Relaxed structures from a DFT study of OH adsorbed on amorphous Si2N2O with 1.7 NH2, 3.4 OH and 3.4 NH per nm²

They can include metastable forms and reference structures, such as a clean host or a free molecule. Learned potentials proposed many of the starting structures, and made any amorphous part.

A slab (H25N38O19Si35, net moment 1 μB), relaxed in r2SCAN+rVV10 with the first 43 atoms held:
117
Lattice="10.922 0 0 0.0679 10.7905 0 0 0 29" pbc="T T F"
H 0.708 9.594 5
H 10.115 7.177 5.79
N 0.896 10.101 5.853
H 7.609 5.787 5.981
H 4.85 7.588 6.139
H 3.106 3.447 6.18
H 0.412 4.178 6.151
H 6.426 8.573 6.28
H 3.903 5.499 6.486
H 7.761 3.693 6.649
O 9.733 1.228 6.785
H 4.053 0.94 6.923
N 7.094 8.241 6.956
Si 10.594 10.637 6.956
N 2.712 3.195 7.079
Si 4.576 6.609 7.206
Si 7.427 6.565 7.23
Si 10.137 7.73 7.165
N 9.49 9.339 7.226
N 7.232 0.273 7.261
Si 1.631 9.395 7.302
H 3.095 9.39 7.338
N 7.762 3.068 7.436
Si 1.142 3.917 7.402
H 6.286 0.528 7.525
Si 8.35 1.5 7.583
N 0.922 7.84 7.628
Si 3.59 1.934 7.909
Si 7.85 9.495 7.861
N 6.018 6.035 8.082
N 8.939 6.819 8.06
N 0.775 10.541 8.269
N 3.588 7.161 8.469
O 0.424 2.97 8.571
N 1.164 5.246 8.554
Si 1.85 6.815 8.665
O 4.874 2.335 8.835
O 2.588 1.441 9.069
Si 8.107 3.356 9.133
N 8.503 1.684 9.304
N 9.365 4.446 9.44
Si 9.002 6.091 9.548
Si 0.161 4.258 9.594
Si 1.458 0.438 9.604
N 7.65 9.646 9.61
Si 6.164 5.465 9.734
N 6.685 3.826 9.947
Si 7.763 0.528 10.242
Si 3.835 7.176 10.191
Si 5.573 2.565 10.282
O 10.341 6.644 10.263
O 2.438 10.024 10.261
N 7.528 6.274 10.429
N 2.105 7.252 10.351
O 4.789 5.88 10.494
N 0.425 1.035 10.877
N 6.264 1.107 10.931
O 4.4 8.366 11.15
Si 1.786 8.776 11.064
N 0.114 9.101 11.078
O 4.622 3.334 11.328
N 0.475 4.017 11.297
Si 7.949 9.209 11.331
N 8.793 10.727 11.524
Si 10.382 7.637 11.559
Si 10.454 10.61 11.673
Si 0.832 2.402 11.854
N 8.784 7.897 12.007
Si 7.978 6.355 12.105
N 2.441 2.237 12.314
Si 5.907 0.241 12.429
N 6.621 9.405 12.414
Si 3.676 3.368 12.607
Si 10.881 5.096 12.643
N 9.152 5.17 12.577
Si 3.989 9.016 12.647
N 0.389 6.781 12.709
N 2.312 8.715 12.709
N 4.293 10.728 12.72
O 3.229 4.849 13.078
O 10.892 2.158 13.247
N 6.799 6.535 13.302
O 10.696 10.474 13.301
Si 3.206 1.13 13.417
O 6.573 1.126 13.64
Si 6.451 8.227 13.719
Si 1.392 7.727 13.782
N 4.283 2.422 13.934
O 6.513 3.867 13.984
N 4.78 8.326 13.979
N 0.695 4.576 14.109
Si 0.292 0.883 14.222
Si 5.934 2.403 14.423
Si 2.306 5.069 14.438
N 1.974 0.674 14.512
H 0.412 3.675 14.461
H 4.297 7.584 14.477
H 10.759 9.097 14.544
Si 6.725 5.37 14.595
N 2.377 6.728 14.77
O 0.512 8.509 14.91
O 7.398 8.611 14.987
H 9.03 5.486 15.148
H 2.24 10.747 15.2
H 3.337 3.402 15.43
H 7.821 7.844 15.407
H 9.504 0.944 15.646
O 10.465 0.99 15.648
H 4.68 5.237 15.635
N 8.118 5.639 15.558
O 5.521 5.716 15.638
O 2.98 4.271 15.697
H 2.252 6.954 15.751
N 6.276 2.158 16.067
H 6.222 1.228 16.454
H 8.105 5.281 16.503
H 6.07 2.857 16.762

A slab (H25N38O19Si35, net moment 1 μB), relaxed in r2SCAN+rVV10 with the first 43 atoms held:
117
Lattice="10.922 0 0 0.0679 10.7905 0 0 0 29" pbc="T T F"
H 0.708 9.594 5
H 10.115 7.177 5.79
N 0.896 10.101 5.853
H 7.609 5.787 5.981
H 4.85 7.588 6.139
H 3.106 3.447 6.18
H 0.412 4.178 6.151
H 6.426 8.573 6.28
H 3.903 5.499 6.486
H 7.761 3.693 6.649
O 9.733 1.228 6.785
H 4.053 0.94 6.923
N 7.094 8.241 6.956
Si 10.594 10.637 6.956
N 2.712 3.195 7.079
Si 4.576 6.609 7.206
Si 7.427 6.565 7.23
Si 10.137 7.73 7.165
N 9.49 9.339 7.226
N 7.232 0.273 7.261
Si 1.631 9.395 7.302
H 3.095 9.39 7.338
N 7.762 3.068 7.436
Si 1.142 3.917 7.402
H 6.286 0.528 7.525
Si 8.35 1.5 7.583
N 0.922 7.84 7.628
Si 3.59 1.934 7.909
Si 7.85 9.495 7.861
N 6.018 6.035 8.082
N 8.939 6.819 8.06
N 0.775 10.541 8.269
N 3.588 7.161 8.469
O 0.424 2.97 8.571
N 1.164 5.246 8.554
Si 1.85 6.815 8.665
O 4.874 2.335 8.835
O 2.588 1.441 9.069
Si 8.107 3.356 9.133
N 8.503 1.684 9.304
N 9.365 4.446 9.44
Si 9.002 6.091 9.548
Si 0.161 4.258 9.594
N 7.602 9.236 9.549
Si 1.46 0.441 9.607
Si 6.165 5.477 9.729
N 6.672 3.84 9.941
Si 3.838 7.181 10.185
Si 5.542 2.598 10.29
O 10.328 6.609 10.305
O 2.448 10.031 10.266
N 7.525 6.303 10.4
N 2.111 7.243 10.35
O 4.807 5.909 10.505
N 0.434 1.039 10.893
Si 8.039 1.284 10.863
N 6.298 1.219 11.084
O 4.387 8.385 11.138
Si 1.817 8.766 11.061
N 0.152 9.087 11.057
Si 7.89 9.211 11.235
O 4.542 3.414 11.256
N 0.426 4.035 11.331
N 8.827 10.631 11.341
Si 10.393 7.651 11.558
Si 10.493 10.576 11.641
O 8.678 2.479 11.764
Si 0.811 2.427 11.88
Si 7.998 6.449 12.04
N 8.799 7.954 11.978
N 2.441 2.243 12.315
H 8.14 2.941 12.412
N 6.634 9.38 12.416
Si 5.908 0.208 12.48
Si 3.655 3.4 12.579
Si 10.747 5.092 12.712
N 0.351 6.763 12.708
N 2.311 8.688 12.716
Si 3.984 8.993 12.653
N 4.298 10.705 12.739
N 8.982 5.202 12.79
O 3.165 4.844 13.103
O 0.035 2.16 13.318
N 6.858 6.481 13.3
O 10.653 10.492 13.279
Si 3.232 1.145 13.395
Si 6.455 8.143 13.706
O 6.592 1.009 13.762
O 6.786 3.732 13.829
Si 1.368 7.69 13.773
N 4.36 2.448 13.854
Si 7.698 5.094 13.991
N 4.781 8.246 13.95
Si 0.333 0.849 14.229
N 0.601 4.597 14.164
Si 5.994 2.396 14.384
H 4.261 7.494 14.397
N 2.018 0.637 14.493
H 0.343 3.692 14.525
Si 2.24 5.035 14.466
H 10.732 9.073 14.515
N 2.345 6.703 14.786
O 0.497 8.508 14.892
O 7.363 8.587 14.995
H 2.301 10.668 15.129
H 3.329 3.387 15.426
H 7.688 7.853 15.527
N 8.194 5.24 15.608
H 9.561 0.757 15.661
O 10.513 0.893 15.666
O 2.829 4.169 15.71
H 9.131 5.583 15.772
H 2.193 6.939 15.76
N 6.26 2.325 16.069
H 7.986 4.473 16.234
H 6.227 1.413 16.5
H 5.813 3.003 16.67

A slab (H25N38O19Si35, net moment 1 μB), relaxed in r2SCAN+rVV10 with the first 43 atoms held:
117
Lattice="10.922 0 0 0.0679 10.7905 0 0 0 29" pbc="T T F"
H 0.708 9.594 5
H 10.115 7.177 5.79
N 0.896 10.101 5.853
H 7.609 5.787 5.981
H 4.85 7.588 6.139
H 3.106 3.447 6.18
H 0.412 4.178 6.151
H 6.426 8.573 6.28
H 3.903 5.499 6.486
H 7.761 3.693 6.649
O 9.733 1.228 6.785
H 4.053 0.94 6.923
N 7.094 8.241 6.956
Si 10.594 10.637 6.956
N 2.712 3.195 7.079
Si 4.576 6.609 7.206
Si 7.427 6.565 7.23
Si 10.137 7.73 7.165
N 9.49 9.339 7.226
N 7.232 0.273 7.261
Si 1.631 9.395 7.302
H 3.095 9.39 7.338
N 7.762 3.068 7.436
Si 1.142 3.917 7.402
H 6.286 0.528 7.525
Si 8.35 1.5 7.583
N 0.922 7.84 7.628
Si 3.59 1.934 7.909
Si 7.85 9.495 7.861
N 6.018 6.035 8.082
N 8.939 6.819 8.06
N 0.775 10.541 8.269
N 3.588 7.161 8.469
O 0.424 2.97 8.571
N 1.164 5.246 8.554
Si 1.85 6.815 8.665
O 4.874 2.335 8.835
O 2.588 1.441 9.069
Si 8.107 3.356 9.133
N 8.503 1.684 9.304
N 9.365 4.446 9.44
Si 9.002 6.091 9.548
Si 0.161 4.258 9.594
Si 1.459 0.437 9.604
N 7.65 9.648 9.606
Si 6.166 5.466 9.737
N 6.684 3.827 9.947
Si 7.763 0.529 10.241
Si 3.833 7.17 10.19
Si 5.569 2.568 10.283
O 10.343 6.641 10.263
O 2.441 10.024 10.26
N 7.531 6.273 10.438
N 2.103 7.25 10.35
O 4.789 5.876 10.495
N 0.424 1.034 10.877
N 6.265 1.111 10.934
O 4.398 8.36 11.145
Si 1.789 8.776 11.062
N 0.118 9.102 11.075
O 4.614 3.325 11.332
N 0.479 4.017 11.295
Si 7.953 9.206 11.319
N 8.791 10.726 11.521
Si 10.392 7.637 11.557
Si 10.453 10.608 11.671
Si 0.831 2.403 11.852
N 8.795 7.904 12
Si 8.001 6.361 12.114
N 2.438 2.229 12.317
Si 5.897 0.231 12.417
N 6.618 9.398 12.391
Si 3.676 3.355 12.62
Si 10.892 5.095 12.65
N 9.159 5.156 12.577
Si 3.983 9.004 12.642
N 0.394 6.78 12.709
N 2.309 8.71 12.708
N 4.287 10.713 12.709
O 3.24 4.832 13.101
O 10.887 2.157 13.243
N 6.846 6.555 13.329
O 10.678 10.474 13.304
Si 3.198 1.111 13.408
O 6.553 1.088 13.662
Si 6.445 8.223 13.698
O 6.5 3.848 13.828
Si 1.395 7.719 13.787
N 4.276 2.39 13.939
N 4.777 8.313 13.971
N 0.708 4.57 14.109
Si 0.291 0.882 14.216
Si 5.931 2.419 14.387
H 4.32 7.537 14.444
N 1.968 0.646 14.501
H 0.434 3.666 14.457
Si 2.321 5.059 14.463
Si 6.697 5.312 14.542
H 10.757 9.083 14.547
N 2.377 6.722 14.773
O 0.527 8.518 14.914
O 7.399 8.596 14.976
H 8.897 4.841 15.211
H 7.378 9.519 15.243
H 2.22 10.68 15.152
O 5.409 5.793 15.415
H 3.332 3.391 15.484
O 10.466 1.017 15.645
H 9.512 1.134 15.628
N 8.016 5.129 15.619
O 2.936 4.244 15.738
H 2.291 6.966 15.753
H 4.834 5.159 15.86
N 6.26 2.411 16.047
H 8.184 5.911 16.239
H 6.881 3.104 16.441
H 5.998 1.688 16.694

A slab (H25N38O19Si35, net moment 1 μB), relaxed in r2SCAN+rVV10 with the first 43 atoms held:
117
Lattice="10.922 0 0 0.0679 10.7905 0 0 0 29" pbc="T T F"
H 0.708 9.594 5
H 10.115 7.177 5.79
N 0.896 10.101 5.853
H 7.609 5.787 5.981
H 4.85 7.588 6.139
H 3.106 3.447 6.18
H 0.412 4.178 6.151
H 6.426 8.573 6.28
H 3.903 5.499 6.486
H 7.761 3.693 6.649
O 9.733 1.228 6.785
H 4.053 0.94 6.923
N 7.094 8.241 6.956
Si 10.594 10.637 6.956
N 2.712 3.195 7.079
Si 4.576 6.609 7.206
Si 7.427 6.565 7.23
Si 10.137 7.73 7.165
N 9.49 9.339 7.226
N 7.232 0.273 7.261
Si 1.631 9.395 7.302
H 3.095 9.39 7.338
N 7.762 3.068 7.436
Si 1.142 3.917 7.402
H 6.286 0.528 7.525
Si 8.35 1.5 7.583
N 0.922 7.84 7.628
Si 3.59 1.934 7.909
Si 7.85 9.495 7.861
N 6.018 6.035 8.082
N 8.939 6.819 8.06
N 0.775 10.541 8.269
N 3.588 7.161 8.469
O 0.424 2.97 8.571
N 1.164 5.246 8.554
Si 1.85 6.815 8.665
O 4.874 2.335 8.835
O 2.588 1.441 9.069
Si 8.107 3.356 9.133
N 8.503 1.684 9.304
N 9.365 4.446 9.44
Si 9.002 6.091 9.548
Si 0.161 4.258 9.594
Si 1.448 0.455 9.606
N 7.658 9.661 9.618
Si 6.163 5.469 9.732
N 6.687 3.83 9.952
Si 3.829 7.185 10.182
Si 7.767 0.541 10.266
Si 5.567 2.566 10.289
O 10.332 6.608 10.296
N 2.098 7.263 10.344
O 2.438 10.045 10.269
N 7.525 6.309 10.395
O 4.805 5.916 10.508
N 0.42 1.068 10.867
N 6.263 1.106 10.977
Si 1.772 8.791 11.047
N 0.106 9.119 11.029
O 4.379 8.409 11.107
O 4.59 3.382 11.271
N 0.424 4.034 11.325
Si 7.949 9.208 11.333
Si 10.415 7.655 11.547
N 8.791 10.73 11.558
Si 10.473 10.633 11.669
Si 0.837 2.428 11.876
Si 8.015 6.414 12.036
N 8.821 7.919 11.981
N 2.466 2.23 12.308
N 6.634 9.317 12.447
Si 5.937 0.171 12.47
Si 3.689 3.384 12.585
Si 3.932 9.011 12.6
Si 10.757 5.09 12.722
N 0.349 6.772 12.713
N 2.27 8.71 12.699
N 8.989 5.165 12.771
N 4.319 10.683 12.775
O 3.197 4.836 13.082
O 10.929 2.166 13.276
N 6.895 6.458 13.314
O 10.805 10.492 13.262
Si 3.259 1.151 13.42
O 6.618 0.993 13.71
O 6.773 3.704 13.758
Si 1.338 7.718 13.797
N 4.699 8.089 13.817
Si 6.395 8.069 13.753
N 4.391 2.434 13.854
Si 7.7 5.02 13.994
N 0.645 4.593 14.144
Si 0.36 0.884 14.243
H 8.86 10.131 14.287
Si 6.037 2.374 14.359
Si 2.276 5.045 14.447
H 4.109 7.457 14.372
N 2.052 0.717 14.531
H 0.331 3.752 14.602
N 2.378 6.72 14.754
H 10.57 8.89 14.898
O 0.543 8.5 14.969
O 6.906 8.446 15.206
O 9.017 9.755 15.164
H 2.256 0.074 15.287
H 8.147 9.278 15.357
H 3.345 3.404 15.461
N 8.11 5.094 15.614
O 10.531 0.982 15.656
O 2.866 4.209 15.707
H 2.214 6.934 15.733
H 9.805 0.329 15.763
N 6.332 2.282 16.027
H 8.608 5.867 16.024
H 8.114 4.26 16.18
H 6.438 1.376 16.457
H 5.945 2.954 16.67
